Relaxed point defects in Cs2K2TeO5 (P42/mnm)

Each is one defect in a periodic cell, named by the atoms that it adds and removes. Nearby atoms may have rearranged, and its site needn't be the most stable one. Unless it was free, the lattice is the bulk crystal's, which may come from another functional.

One interstitial Al atom (AlCs16K16O40Te8, net moment 1 μB), relaxed in r2SCAN with the lattice free:
81
Lattice="9.0323 9.179 0.0315 -9.1304 0.1278 9.632 27.5211 -0.4489 -9.5063" pbc="T T T"
O 30.369 5.737 -7.63
Cs 32.035 8.772 -7.314
Cs 27.526 4.138 -7.139
K 28.538 7.576 -6.816
O 30.116 8.617 -5.109
Te 19.624 1.307 -4.986
O 21.407 2.082 -4.861
O 15.994 -0.127 -4.763
Cs 24.517 2.995 -4.71
Cs 21.039 5.352 -4.714
O 24.131 6.107 -4.657
O 27.275 6.317 -4.715
Te 25.622 7.24 -4.699
O 18.694 2.914 -4.565
Al 22.067 0.46 -4.092
O 10.678 1.461 -2.908
O 25.79 7.411 -2.78
O 16.652 7.452 -2.737
K 28.742 7.595 -2.654
K 19.433 7.843 -2.689
O 21.182 0.568 -2.572
K 17.182 0.93 -2.611
Cs 22.809 8.858 -2.345
Cs 18.239 4.492 -2.173
K 12.57 3.211 -2.065
K 21.853 3.023 -1.993
K 14.794 5.545 -1.993
K 24.032 5.495 -1.982
O 15.421 2.775 -1.852
O 21.229 5.915 -1.852
O 12.046 5.978 -1.805
Cs 14.02 8.999 -1.375
Cs 10.542 1.27 -0.08
Cs 1.6 1.376 -0.058
O 7.548 1.558 -0.047
O 13.745 1.911 0.023
Te 6.326 2.987 0.029
O 16.839 1.322 0.077
O 4.553 2.35 0.071
Te 15.495 2.638 0.075
O 20.406 4.241 0.063
O 11.203 4.279 0.07
O 16.193 4.401 0.117
O 7.065 4.734 0.062
Te 11.896 6.038 0.119
Te 21.135 5.992 0.076
O 22.891 6.705 0.086
O 19.817 7.332 0.081
O 10.622 7.422 0.102
O 13.696 6.594 0.214
Cs 16.893 7.311 0.174
O 15.355 2.721 1.996
O 6.271 3.051 1.961
K 12.528 3.086 2.114
K 3.394 3.439 2.121
K 5.656 5.793 2.117
O 11.92 5.93 2.055
K 14.815 5.481 2.271
Cs 9.071 4.493 2.391
K 7.78 0.952 2.538
K -1.23 1.236 2.704
Cs 13.551 8.88 2.743
O 10.361 1.505 2.766
K 10.204 7.915 2.804
O 1.598 1.556 2.882
O 16.569 7.435 2.999
O 7.39 7.745 2.989
O 2.454 -0.043 4.831
Te 1.697 1.701 4.809
O -0.064 2.419 4.774
O 3.013 3.033 4.82
Cs 3.174 6.188 4.828
Cs 6.146 3.016 4.858
O 6.208 5.941 4.9
O 9.109 6.502 4.861
Te 7.441 7.343 4.931
O -3.744 0.786 5.327
K -1.429 1.215 6.778
Cs 0.017 4.602 7.258
O -2.916 3.283 7.752
Cs -1.504 7.818 9.613
